Relaxed structures from a DFT study of Sn on Ga's site next to interstitial F in InGaZnO4 (P2/m)

They can include metastable forms and reference structures, such as a clean host or a free molecule. Learned potentials proposed many of the starting structures, and made any amorphous part.

A periodic cell (FGa23In24O96SnZn24, charge +1, net moment 1 μB), relaxed in HSE06:
169
Lattice="-9.4983 3.2922 -8.6329 -2.0037 -9.8765 8.6329 -7.7547 6.5843 8.6329" pbc="T T T"
O -11.443 4.935 -5.439
O -8.608 3.311 -5.295
In -10.483 0.009 -4.293
In -7.616 1.656 -4.327
In -10.5 3.294 -4.303
O -6.653 0 -3.315
O -12.411 3.286 -3.318
O -9.535 -1.641 -3.185
O -9.545 1.652 -3.185
Zn -12.407 -0.042 -1.339
Zn -6.698 0.008 -1.332
Zn -12.424 3.261 -1.334
Zn -6.692 3.278 -1.324
Zn -12.437 6.615 -1.329
Ga -15.236 8.379 -1.313
Ga -9.553 -1.633 -1.238
Ga -9.547 1.65 -1.241
Ga -3.798 1.629 -1.24
Ga -9.561 4.941 -1.231
O -10.467 -3.268 -1.063
O -10.452 0.006 -1.048
O -4.728 -0.003 -1.042
O -10.463 3.289 -1.037
O -7.718 -1.626 -0.92
O -13.405 1.597 -0.921
O -7.71 1.642 -0.915
O -13.428 4.934 -0.935
O -9.542 -4.904 0.935
O -9.548 -1.646 0.931
O -3.792 -1.649 0.922
O -9.545 1.646 0.933
O -3.785 1.628 0.937
O -15.32 4.941 0.904
O -9.553 4.946 0.92
O -12.529 -3.304 1.045
O -1.029 0.001 1.044
O -12.55 3.294 1.039
O -12.557 6.598 1.029
O -15.258 8.312 1.03
O -6.807 -3.289 1.061
O -12.52 -0.028 1.071
O -6.797 -0.002 1.067
O -6.795 3.286 1.061
Ga -13.444 -1.666 1.236
Ga -7.711 -1.645 1.248
Ga -13.425 1.619 1.243
Ga -7.704 1.643 1.239
Ga -7.71 -4.929 1.266
Zn -4.838 -3.264 1.308
Ga -1.95 -1.634 1.251
Zn -10.55 -0.001 1.331
Zn -4.818 -0.004 1.317
Zn -10.561 3.293 1.314
Ga -13.437 4.945 1.254
Zn -16.295 6.686 1.337
Zn -10.559 -6.539 1.351
Zn -10.565 -3.279 1.351
O -7.709 -4.945 3.208
O -13.456 -1.67 3.185
O -7.712 -1.662 3.193
O -1.943 -1.651 3.188
O -13.43 1.65 3.183
O -7.706 1.643 3.2
O -13.468 4.957 3.171
O -7.714 4.953 3.172
O -13.421 8.229 3.222
O -10.612 -3.291 3.337
O -4.847 -3.311 3.294
O -10.587 0.002 3.319
O -4.86 -0.006 3.309
O -16.351 3.301 3.297
O -10.597 3.292 3.302
O -4.864 3.28 3.308
O -16.35 6.592 3.309
O -10.614 6.586 3.309
In -6.744 -6.587 4.33
In -9.63 -4.937 4.342
In -3.867 -4.946 4.303
In -12.51 -3.296 4.338
In -6.75 -3.315 4.302
In -9.638 -1.657 4.33
In -3.868 -1.66 4.291
In -15.379 -1.647 4.289
In -12.51 -0.019 4.251
In -6.768 -0.034 4.28
In -15.373 1.645 4.283
In -9.609 1.647 4.314
In -3.864 1.64 4.279
In -12.512 3.309 4.254
In -6.774 3.32 4.268
In -15.384 4.945 4.315
In -9.638 4.95 4.306
In -12.502 6.59 4.339
O -8.648 -6.588 5.329
O -2.895 -6.585 5.314
O -14.425 -3.297 5.318
O -8.643 -3.297 5.335
O -2.895 -3.304 5.308
O -14.396 0.007 5.291
O -8.662 -0.035 5.332
O -14.398 3.293 5.295
O -8.667 3.33 5.324
O -5.786 -4.957 5.44
O -5.777 -1.691 5.409
O -5.821 1.645 5.405
O -17.294 1.655 5.428
O -11.576 1.651 5.38
O -11.575 4.919 5.442
O -5.788 -8.238 5.452
O -11.565 -4.933 5.462
O -11.578 -1.625 5.452
Ga -11.792 1.656 7.217
Zn -2.94 -6.588 7.303
Zn -8.687 -3.336 7.316
Ga -5.715 -1.801 7.337
Zn -8.644 -0.192 7.328
Zn -14.484 0.024 7.273
F -7.984 1.643 7.266
Zn -14.511 3.32 7.276
Zn -8.664 3.473 7.328
Zn -8.689 6.622 7.296
Ga -5.792 -4.993 7.385
Ga -11.588 -1.639 7.391
Sn -5.915 1.648 7.421
Ga -17.307 1.694 7.38
Ga -11.589 4.935 7.387
O -6.721 -6.614 7.593
O -6.702 -3.361 7.589
O -12.48 -3.288 7.591
O -6.604 -0.237 7.635
O -12.539 0.003 7.617
O -18.214 0.063 7.582
O -12.555 3.305 7.615
O -6.619 3.529 7.648
O -3.964 -8.22 7.709
O -9.72 -4.961 7.714
O -3.954 -4.949 7.707
O -9.748 -1.704 7.704
O -15.442 -1.611 7.702
O -15.473 1.663 7.694
O -9.75 5 7.699
O -10.157 1.673 7.992
O -11.554 -1.642 9.549
O -5.785 -4.979 9.564
O -5.753 -1.723 9.626
O -8.769 -0.012 9.616
O -8.768 3.313 9.631
O -8.79 -3.296 9.665
O -14.548 0.023 9.7
O -11.526 1.651 9.738
Ga -3.946 -8.234 9.878
Zn -6.818 -6.608 9.949
Ga -9.71 -4.94 9.859
Zn -6.807 -3.337 9.95
Ga -9.708 -1.653 9.872
Ga -15.442 -1.619 9.916
Ga -9.64 1.65 9.938
Zn -12.575 -3.289 9.954
Zn -6.794 -0.099 9.963
Zn -12.584 -0.021 9.952
O -9.703 -1.627 11.806
O -9.65 1.647 11.842
O -6.859 -3.294 11.932
O -12.602 -0.005 11.94
In -8.758 -3.273 12.917
In -11.629 -1.643 12.944
In -8.741 0.001 12.971
O -10.648 -3.284 13.942
O -7.799 -4.907 14.031

A periodic cell (FGa23In24O96SnZn24), relaxed in HSE06:
169
Lattice="-9.4983 3.2922 -8.6329 -2.0037 -9.8765 8.6329 -7.7547 6.5843 8.6329" pbc="T T T"
O -11.428 4.935 -5.452
O -8.603 3.305 -5.298
In -10.498 -0.002 -4.341
In -7.62 1.647 -4.325
In -10.494 3.286 -4.306
O -6.658 -0.003 -3.312
O -12.394 3.288 -3.32
O -9.548 -1.643 -3.206
O -9.546 1.636 -3.196
Ga -9.551 -1.634 -1.259
Zn -12.416 -0.028 -1.337
Zn -6.697 0.003 -1.327
Ga -9.543 1.641 -1.251
Zn -12.415 3.256 -1.334
Zn -6.694 3.285 -1.316
Zn -12.423 6.618 -1.339
Ga -15.255 8.351 -1.273
Ga -3.797 1.631 -1.235
Ga -9.555 4.936 -1.236
O -10.462 -3.269 -1.051
O -10.452 0.002 -1.048
O -4.724 -0.002 -1.032
O -10.452 3.282 -1.043
O -7.718 -1.636 -0.929
O -13.422 1.612 -0.929
O -7.709 1.642 -0.925
O -13.393 4.937 -0.925
O -9.537 -4.909 0.937
O -3.794 -1.653 0.929
O -9.545 -1.639 0.939
O -9.539 1.645 0.935
O -3.783 1.632 0.94
O -15.295 4.942 0.911
O -9.55 4.937 0.929
O -12.531 -3.296 1.044
O -6.805 -3.29 1.043
O -1.027 -0.001 1.038
O -12.546 3.286 1.042
O -12.552 6.594 1.049
O -15.258 8.313 1.025
O -12.521 -0.018 1.054
O -6.799 0.002 1.059
O -6.796 3.285 1.051
Ga -13.441 -1.655 1.249
Ga -7.707 -1.647 1.246
Ga -1.95 -1.643 1.237
Zn -10.559 -6.539 1.347
Ga -7.704 -4.932 1.265
Zn -10.561 -3.279 1.327
Zn -4.836 -3.279 1.343
Zn -10.553 0.004 1.342
Zn -4.816 -0.011 1.315
Ga -13.423 1.622 1.276
Ga -7.704 1.644 1.255
Zn -10.56 3.284 1.334
Ga -13.426 4.938 1.279
Zn -16.313 6.671 1.315
O -7.702 -4.945 3.208
O -13.448 -1.65 3.192
O -7.695 -1.669 3.184
O -1.946 -1.642 3.184
O -13.427 1.648 3.213
O -7.699 1.646 3.218
O -13.458 4.94 3.193
O -7.695 4.963 3.164
O -13.427 8.229 3.226
O -10.609 -3.304 3.317
O -4.863 -3.287 3.329
O -10.61 0.014 3.321
O -4.858 -0.016 3.301
O -16.346 3.296 3.288
O -10.618 3.282 3.312
O -4.859 3.302 3.297
O -16.347 6.587 3.296
O -10.617 6.596 3.305
In -3.841 1.643 4.248
In -6.748 -6.587 4.344
In -9.626 -4.943 4.337
In -3.87 -4.94 4.29
In -12.503 -3.293 4.324
In -6.755 -3.304 4.328
In -9.642 -1.669 4.296
In -3.872 -1.65 4.312
In -15.376 -1.646 4.304
In -12.5 -0.002 4.324
In -6.766 -0.023 4.298
In -15.375 1.647 4.295
In -12.501 3.291 4.332
In -6.767 3.316 4.288
In -15.385 4.939 4.311
In -9.644 4.963 4.279
In -12.505 6.587 4.339
In -9.622 1.648 4.36
O -8.653 -6.593 5.334
O -2.889 -6.578 5.311
O -14.405 -3.293 5.311
O -8.651 -3.307 5.331
O -2.891 -3.3 5.309
O -8.684 -0.092 5.288
O -14.408 0.003 5.312
O -14.413 3.295 5.314
O -8.685 3.391 5.278
O -5.791 -4.951 5.449
O -11.571 -1.651 5.448
O -5.794 -1.657 5.441
O -5.686 1.647 5.377
O -17.301 1.666 5.424
O -11.571 4.943 5.445
O -5.794 -8.241 5.462
O -11.561 -4.936 5.456
O -11.563 1.647 5.457
F -7.757 1.65 6.689
Zn -2.938 -6.587 7.295
Zn -8.692 -3.296 7.315
Zn -14.451 0.021 7.3
Zn -8.75 -0.008 7.32
Zn -14.47 3.304 7.303
Zn -8.75 3.309 7.314
Zn -8.691 6.588 7.297
Ga -5.791 -4.978 7.392
Ga -5.747 -1.764 7.377
Ga -11.569 -1.643 7.391
Sn -5.872 1.649 7.406
Ga -17.301 1.688 7.37
Ga -11.641 1.651 7.396
Ga -11.572 4.937 7.392
O -6.718 -6.607 7.599
O -12.468 -3.293 7.6
O -6.707 -3.349 7.593
O -12.497 -0.008 7.597
O -18.212 0.06 7.581
O -12.507 3.307 7.593
O -3.958 -8.228 7.709
O -9.716 -4.946 7.713
O -3.951 -4.948 7.705
O -9.732 -1.663 7.706
O -15.443 -1.622 7.705
O -6.645 -0.199 7.713
O -15.469 1.655 7.696
O -6.649 3.498 7.713
O -9.732 4.964 7.702
O -9.869 1.654 7.801
O -5.781 -4.968 9.563
O -5.748 -1.726 9.641
O -11.553 -1.643 9.563
O -8.787 -3.29 9.658
O -14.548 0.014 9.694
O -8.797 0.001 9.652
O -11.619 1.649 9.659
O -8.797 3.299 9.658
Ga -9.75 1.65 9.838
Ga -3.94 -8.234 9.862
Zn -6.816 -6.599 9.946
Ga -9.704 -4.934 9.86
Zn -12.569 -3.288 9.948
Ga -15.441 -1.625 9.919
Ga -9.706 -1.644 9.864
Zn -6.812 -0.084 9.942
Zn -6.81 -3.333 9.964
Zn -12.581 -0.009 9.98
O -9.704 -1.64 11.808
O -9.698 1.648 11.803
O -6.861 -3.296 11.947
O -12.615 -0.016 11.967
In -8.758 -3.277 12.935
In -8.754 0.008 12.92
In -11.628 -1.641 12.953
O -10.652 -3.276 13.944
O -7.803 -4.924 14.06

A periodic cell (FGa23In24O96SnZn24, charge +1, net moment 1 μB), relaxed in DD-r2SCAN (24.7% exact exchange):
169
Lattice="-9.4467 3.2725 -8.5453 -1.9887 -9.8174 8.5453 -7.7065 6.545 8.5453" pbc="T T T"
O -11.379 4.906 -5.388
O -8.562 3.292 -5.248
In -7.575 1.648 -4.286
In -10.443 3.275 -4.261
In -10.426 0.011 -4.248
O -6.619 0.002 -3.278
O -12.344 3.268 -3.282
O -9.492 1.644 -3.15
O -9.483 -1.629 -3.15
Zn -12.335 -0.041 -1.315
Zn -6.661 0.01 -1.311
Zn -12.353 3.243 -1.314
Zn -6.655 3.261 -1.304
Zn -12.366 6.574 -1.307
Ga -15.152 8.332 -1.286
Ga -9.502 -1.62 -1.219
Ga -9.496 1.643 -1.222
Ga -3.781 1.619 -1.222
Ga -9.509 4.913 -1.214
O -10.409 -3.245 -1.049
O -10.393 0.009 -1.034
O -4.703 -0.003 -1.029
O -10.405 3.271 -1.024
O -7.676 -1.614 -0.912
O -13.33 1.59 -0.911
O -7.669 1.635 -0.907
O -13.355 4.904 -0.926
O -9.486 -4.871 0.924
O -9.492 -1.634 0.921
O -3.771 -1.641 0.914
O -9.49 1.639 0.924
O -3.764 1.618 0.929
O -15.233 4.911 0.902
O -9.498 4.918 0.913
O -12.459 -3.284 1.029
O -6.768 -3.268 1.045
O -1.026 0.001 1.029
O -12.48 3.275 1.027
O -6.758 3.269 1.048
O -12.485 6.558 1.015
O -15.168 8.268 1.014
O -12.448 -0.029 1.056
O -6.76 0 1.052
Ga -7.664 -4.898 1.245
Ga -13.367 -1.655 1.218
Ga -7.664 -1.635 1.229
Ga -1.94 -1.625 1.23
Ga -13.345 1.609 1.224
Ga -7.66 1.635 1.222
Ga -13.36 4.916 1.237
Zn -10.502 -6.495 1.327
Zn -10.508 -3.257 1.329
Zn -4.809 -3.251 1.287
Zn -10.491 0.001 1.309
Zn -4.794 -0.005 1.294
Zn -10.503 3.275 1.293
Zn -16.202 6.649 1.313
O -13.378 -1.66 3.15
O -13.353 1.64 3.147
O -13.39 4.929 3.138
O -7.671 4.926 3.139
O -7.665 -4.915 3.171
O -7.668 -1.652 3.158
O -1.93 -1.642 3.151
O -7.662 1.634 3.165
O -13.343 8.181 3.183
O -10.552 -3.271 3.299
O -4.819 -3.292 3.256
O -10.525 0.003 3.281
O -4.833 -0.007 3.27
O -16.259 3.281 3.26
O -10.535 3.274 3.266
O -4.837 3.262 3.27
O -10.553 6.548 3.272
O -16.258 6.554 3.27
In -15.29 -1.637 4.247
In -3.846 -1.65 4.245
In -12.437 -0.018 4.207
In -6.729 -0.033 4.236
In -15.284 1.636 4.239
In -3.842 1.631 4.231
In -12.44 3.289 4.211
In -6.734 3.302 4.225
In -6.705 -6.547 4.284
In -9.575 -4.906 4.297
In -3.846 -4.915 4.263
In -12.438 -3.276 4.294
In -6.711 -3.295 4.258
In -9.582 -1.647 4.286
In -9.555 1.639 4.272
In -15.296 4.916 4.27
In -9.583 4.922 4.264
In -12.43 6.551 4.295
O -14.312 0.007 5.242
O -14.316 3.273 5.245
O -8.598 -6.547 5.277
O -2.879 -6.545 5.266
O -14.342 -3.278 5.268
O -8.592 -3.276 5.283
O -2.879 -3.281 5.259
O -8.611 -0.032 5.283
O -11.512 1.641 5.329
O -5.788 1.636 5.348
O -8.617 3.31 5.275
O -5.755 -8.187 5.399
O -11.498 -4.903 5.407
O -5.755 -4.926 5.388
O -5.744 -1.68 5.357
O -11.512 -1.615 5.398
O -17.193 1.646 5.378
O -11.509 4.891 5.389
Zn -2.921 -6.548 7.24
Zn -8.635 -3.314 7.249
Zn -14.397 0.024 7.208
Ga -11.731 1.646 7.154
F -7.93 1.634 7.195
Zn -14.425 3.302 7.211
Zn -8.637 6.582 7.232
Ga -5.76 -4.964 7.316
Ga -5.683 -1.792 7.271
Ga -11.521 -1.63 7.321
Zn -8.592 -0.187 7.261
Sn -5.881 1.638 7.348
Ga -17.208 1.686 7.314
Zn -8.61 3.45 7.261
Ga -11.522 4.906 7.318
O -6.682 -6.575 7.52
O -12.406 -3.268 7.517
O -6.664 -3.342 7.517
O -12.464 0 7.542
O -18.109 0.066 7.511
O -12.481 3.287 7.538
O -3.943 -8.171 7.63
O -9.664 -4.929 7.634
O -3.933 -4.918 7.628
O -9.692 -1.694 7.625
O -15.35 -1.603 7.626
O -6.564 -0.237 7.562
O -15.383 1.653 7.616
O -6.578 3.509 7.576
O -9.694 4.971 7.62
O -10.081 1.661 7.882
O -5.749 -4.95 9.468
O -5.715 -1.717 9.528
O -11.484 -1.631 9.455
O -8.718 -0.009 9.512
O -8.718 3.29 9.526
O -8.739 -3.275 9.565
O -14.458 0.026 9.596
O -11.449 1.642 9.607
Ga -3.92 -8.184 9.77
Zn -6.78 -6.568 9.84
Ga -9.651 -4.909 9.755
Zn -12.502 -3.268 9.846
Zn -6.769 -3.319 9.841
Ga -15.345 -1.607 9.806
Ga -9.65 -1.641 9.767
Zn -12.505 -0.013 9.843
Ga -9.583 1.64 9.837
Zn -6.753 -0.1 9.853
O -9.642 -1.615 11.685
O -9.594 1.638 11.722
O -6.817 -3.274 11.808
O -12.525 -0.002 11.814
In -8.704 -3.252 12.789
In -11.559 -1.632 12.813
In -8.687 0.002 12.843
O -10.583 -3.263 13.805
O -7.75 -4.877 13.896

A periodic cell (FGa23In24O96SnZn24), relaxed in DD-r2SCAN (24.7% exact exchange):
169
Lattice="-9.4467 3.2725 -8.5453 -1.9887 -9.8174 8.5453 -7.7065 6.545 8.5453" pbc="T T T"
O -11.363 4.906 -5.402
O -8.558 3.285 -5.251
In -10.441 -0.001 -4.296
In -7.58 1.638 -4.283
In -10.437 3.267 -4.264
O -6.623 -0.002 -3.275
O -12.328 3.271 -3.285
O -9.498 -1.632 -3.17
O -9.495 1.628 -3.161
Zn -12.346 -0.028 -1.315
Zn -6.659 0.005 -1.305
Zn -12.345 3.238 -1.314
Zn -6.657 3.267 -1.296
Zn -12.353 6.577 -1.318
Ga -9.501 -1.622 -1.24
Ga -9.492 1.634 -1.232
Ga -3.781 1.622 -1.219
Ga -9.504 4.907 -1.219
Ga -15.172 8.304 -1.249
O -10.405 -3.247 -1.037
O -10.394 0.005 -1.034
O -4.699 -0.002 -1.019
O -10.395 3.265 -1.03
O -7.677 -1.624 -0.921
O -13.349 1.604 -0.919
O -7.668 1.634 -0.918
O -13.322 4.907 -0.916
O -9.483 -4.877 0.925
O -9.491 -1.627 0.929
O -3.773 -1.642 0.92
O -9.484 1.638 0.924
O -3.762 1.623 0.932
O -15.21 4.913 0.905
O -9.496 4.908 0.922
O -12.462 -3.276 1.027
O -6.768 -3.269 1.026
O -12.451 -0.018 1.038
O -6.763 0.004 1.043
O -1.024 -0.001 1.023
O -12.475 3.267 1.027
O -6.76 3.267 1.037
O -12.482 6.554 1.033
O -15.17 8.266 1.008
Ga -7.659 -4.902 1.243
Ga -13.364 -1.644 1.229
Ga -7.663 -1.636 1.226
Ga -1.939 -1.633 1.217
Ga -7.66 1.636 1.238
Zn -10.503 -6.497 1.323
Zn -10.504 -3.257 1.302
Zn -4.811 -3.258 1.32
Zn -10.495 0.006 1.319
Zn -4.793 -0.01 1.291
Ga -13.345 1.613 1.254
Zn -10.503 3.265 1.311
Ga -13.35 4.909 1.259
Zn -16.222 6.634 1.296
O -7.65 -1.659 3.147
O -1.935 -1.632 3.147
O -7.65 4.935 3.13
O -7.658 -4.915 3.17
O -13.371 -1.64 3.156
O -13.351 1.639 3.175
O -7.657 1.637 3.183
O -13.38 4.911 3.158
O -13.351 8.18 3.187
O -10.55 -3.285 3.277
O -4.836 -3.267 3.289
O -10.549 0.016 3.283
O -4.832 -0.017 3.261
O -16.253 3.277 3.252
O -10.557 3.261 3.275
O -4.833 3.285 3.258
O -16.253 6.548 3.26
O -10.558 6.559 3.266
In -3.849 -4.909 4.245
In -9.587 -1.659 4.248
In -3.819 1.633 4.197
In -6.729 3.298 4.246
In -9.589 4.935 4.233
In -6.71 -6.547 4.297
In -9.572 -4.913 4.29
In -12.431 -3.273 4.279
In -6.717 -3.283 4.283
In -15.288 -1.635 4.26
In -3.851 -1.639 4.266
In -12.428 -0.002 4.279
In -6.727 -0.023 4.255
In -15.286 1.637 4.252
In -9.566 1.639 4.321
In -12.43 3.271 4.287
In -15.296 4.91 4.268
In -12.434 6.548 4.293
O -8.634 -0.094 5.236
O -8.636 3.374 5.228
O -8.603 -6.552 5.282
O -2.874 -6.537 5.26
O -14.323 -3.275 5.259
O -8.603 -3.287 5.278
O -2.876 -3.279 5.258
O -14.324 0.003 5.262
O -5.653 1.638 5.319
O -14.33 3.276 5.264
O -5.763 -8.191 5.407
O -11.494 -4.906 5.401
O -5.759 -4.921 5.395
O -11.504 -1.641 5.394
O -5.761 -1.647 5.389
O -11.498 1.638 5.405
O -17.202 1.657 5.372
O -11.504 4.915 5.392
F -7.712 1.64 6.617
Zn -2.92 -6.547 7.229
Zn -8.64 -3.274 7.246
Zn -14.365 0.021 7.235
Zn -8.694 -0.006 7.249
Zn -14.384 3.285 7.237
Zn -8.695 3.288 7.244
Zn -8.639 6.547 7.23
Ga -5.759 -4.949 7.321
Ga -5.716 -1.755 7.309
Ga -11.501 -1.633 7.32
Ga -11.576 1.641 7.329
Sn -5.841 1.64 7.331
Ga -17.202 1.681 7.302
Ga -11.505 4.907 7.322
O -6.679 -6.567 7.525
O -12.395 -3.273 7.525
O -6.67 -3.33 7.519
O -12.423 -0.009 7.524
O -18.108 0.062 7.508
O -12.433 3.288 7.52
O -3.937 -8.178 7.628
O -9.661 -4.914 7.632
O -3.931 -4.917 7.625
O -9.675 -1.652 7.626
O -15.354 -1.614 7.627
O -6.608 -0.198 7.633
O -15.38 1.645 7.617
O -6.612 3.478 7.632
O -9.676 4.934 7.623
O -9.811 1.644 7.715
O -5.745 -4.938 9.466
O -5.713 -1.717 9.54
O -11.483 -1.633 9.466
O -8.735 -3.269 9.557
O -14.462 0.015 9.589
O -8.744 0.003 9.551
O -11.548 1.64 9.557
O -8.744 3.278 9.556
Ga -9.69 1.641 9.735
Ga -3.914 -8.184 9.754
Zn -6.778 -6.559 9.835
Ga -9.645 -4.903 9.754
Zn -12.497 -3.267 9.838
Ga -15.348 -1.615 9.808
Ga -9.646 -1.633 9.757
Zn -6.772 -0.085 9.836
Zn -6.773 -3.315 9.854
Zn -12.507 -0.01 9.868
O -9.645 -1.628 11.685
O -9.64 1.64 11.68
O -6.819 -3.276 11.822
O -12.54 -0.014 11.839
In -8.705 -3.257 12.805
In -11.559 -1.63 12.82
In -8.7 0.009 12.79
O -10.588 -3.255 13.805
O -7.755 -4.893 13.922

A periodic cell (FGa23In24O96SnZn24, charge +1, net moment 1 μB), relaxed in r2SCAN:
169
Lattice="-9.5138 3.2959 -8.5977 -2.0024 -9.8877 8.5977 -7.7605 6.5918 8.5977" pbc="T T T"
O -11.459 4.942 -5.426
O -8.623 3.316 -5.286
In -10.499 0.01 -4.279
In -7.629 1.659 -4.311
In -10.517 3.299 -4.287
O -6.667 0.001 -3.293
O -12.43 3.293 -3.295
O -9.549 -1.641 -3.17
O -9.559 1.655 -3.168
Zn -12.423 -0.041 -1.321
Zn -6.709 0.009 -1.317
Zn -12.439 3.265 -1.318
Zn -6.703 3.285 -1.307
Zn -12.453 6.624 -1.312
Ga -15.263 8.388 -1.277
Ga -9.568 -1.633 -1.226
Ga -3.809 1.631 -1.226
Ga -9.563 1.653 -1.227
Ga -9.577 4.948 -1.218
O -10.487 -3.268 -1.051
O -10.471 0.007 -1.036
O -4.742 -0.003 -1.031
O -10.482 3.294 -1.025
O -7.725 -1.628 -0.916
O -13.422 1.602 -0.916
O -7.719 1.646 -0.912
O -13.438 4.94 -0.924
O -9.556 -4.905 0.928
O -3.804 -1.653 0.919
O -9.561 -1.647 0.924
O -9.558 1.65 0.926
O -3.794 1.63 0.932
O -15.343 4.946 0.914
O -9.567 4.953 0.916
O -12.541 -3.307 1.028
O -6.81 -3.291 1.046
O -1.027 0.002 1.03
O -12.561 3.296 1.028
O -6.8 3.292 1.047
O -12.567 6.607 1.017
O -15.275 8.335 1.013
O -12.53 -0.03 1.055
O -6.803 0 1.053
Ga -7.717 -4.932 1.249
Ga -13.46 -1.668 1.223
Ga -7.717 -1.646 1.233
Ga -1.954 -1.634 1.234
Ga -13.437 1.619 1.228
Ga -7.712 1.647 1.228
Ga -13.451 4.951 1.24
Zn -10.576 -6.538 1.333
Zn -10.581 -3.279 1.333
Zn -4.846 -3.27 1.297
Zn -10.563 0.001 1.313
Zn -4.829 -0.004 1.3
Zn -10.576 3.297 1.297
Zn -16.315 6.702 1.314
O -7.719 -4.95 3.188
O -13.475 -1.673 3.166
O -7.721 -1.666 3.174
O -1.946 -1.653 3.167
O -7.714 1.646 3.184
O -13.449 1.651 3.163
O -13.483 4.965 3.154
O -7.723 4.963 3.155
O -13.438 8.24 3.2
O -10.628 -3.295 3.311
O -4.853 -3.315 3.272
O -10.6 0.003 3.291
O -4.867 -0.01 3.284
O -16.371 3.302 3.27
O -10.61 3.296 3.276
O -4.872 3.289 3.284
O -16.371 6.603 3.279
O -10.628 6.596 3.286
In -12.525 -0.018 4.232
In -12.527 3.312 4.236
In -6.754 -6.593 4.312
In -9.643 -4.942 4.324
In -3.87 -4.95 4.291
In -12.527 -3.299 4.32
In -6.76 -3.318 4.29
In -9.651 -1.66 4.309
In -3.874 -1.659 4.277
In -15.399 -1.649 4.28
In -6.778 -0.035 4.267
In -15.391 1.647 4.267
In -9.622 1.65 4.299
In -3.869 1.643 4.253
In -6.783 3.327 4.258
In -15.403 4.951 4.291
In -9.652 4.958 4.287
In -12.518 6.598 4.322
O -8.659 -6.594 5.317
O -2.898 -6.592 5.303
O -14.443 -3.303 5.308
O -8.656 -3.3 5.322
O -2.898 -3.304 5.297
O -14.411 0.007 5.283
O -8.679 -0.042 5.317
O -14.415 3.298 5.283
O -8.684 3.343 5.311
O -5.794 -8.245 5.434
O -5.793 -4.962 5.423
O -11.579 -4.938 5.444
O -5.784 -1.69 5.398
O -11.595 -1.625 5.435
O -5.815 1.647 5.377
O -17.312 1.658 5.414
O -11.591 1.652 5.359
O -11.591 4.925 5.426
F -7.97 1.646 7.146
Ga -11.788 1.658 7.199
Zn -2.941 -6.596 7.286
Zn -8.696 -3.334 7.296
Ga -5.729 -1.802 7.33
Zn -8.684 -0.164 7.317
Zn -14.494 0.027 7.258
Zn -14.521 3.322 7.258
Zn -8.706 3.448 7.318
Zn -8.697 6.625 7.278
Ga -5.802 -4.999 7.365
Ga -11.604 -1.64 7.369
Ga -17.329 1.698 7.362
Sn -5.918 1.65 7.395
Ga -11.606 4.941 7.366
O -6.734 -6.622 7.569
O -6.718 -3.367 7.565
O -12.498 -3.29 7.57
O -6.626 -0.238 7.625
O -12.548 0.009 7.602
O -18.242 0.068 7.562
O -12.565 3.304 7.597
O -6.641 3.533 7.641
O -3.966 -8.231 7.679
O -9.729 -4.963 7.683
O -3.957 -4.953 7.675
O -9.76 -1.705 7.677
O -15.454 -1.612 7.676
O -15.487 1.665 7.668
O -9.762 5.007 7.672
O -10.128 1.677 7.926
O -5.791 -4.987 9.521
O -11.569 -1.641 9.514
O -8.793 -3.299 9.618
O -5.756 -1.738 9.58
O -8.776 -0.008 9.563
O -8.776 3.315 9.579
O -14.555 0.027 9.651
O -11.549 1.655 9.707
Ga -3.946 -8.242 9.825
Ga -9.716 -4.944 9.812
Ga -9.717 -1.655 9.823
Zn -6.827 -6.615 9.899
Zn -12.59 -3.292 9.904
Zn -6.816 -3.347 9.903
Ga -15.451 -1.618 9.863
Zn -6.799 -0.107 9.906
Zn -12.595 -0.016 9.904
Ga -9.654 1.653 9.882
O -9.71 -1.627 11.753
O -9.661 1.65 11.786
O -6.864 -3.299 11.877
O -12.612 -0.001 11.881
In -8.763 -3.278 12.873
In -11.638 -1.645 12.892
In -8.747 0.001 12.917
O -10.658 -3.286 13.897
O -7.805 -4.915 13.992
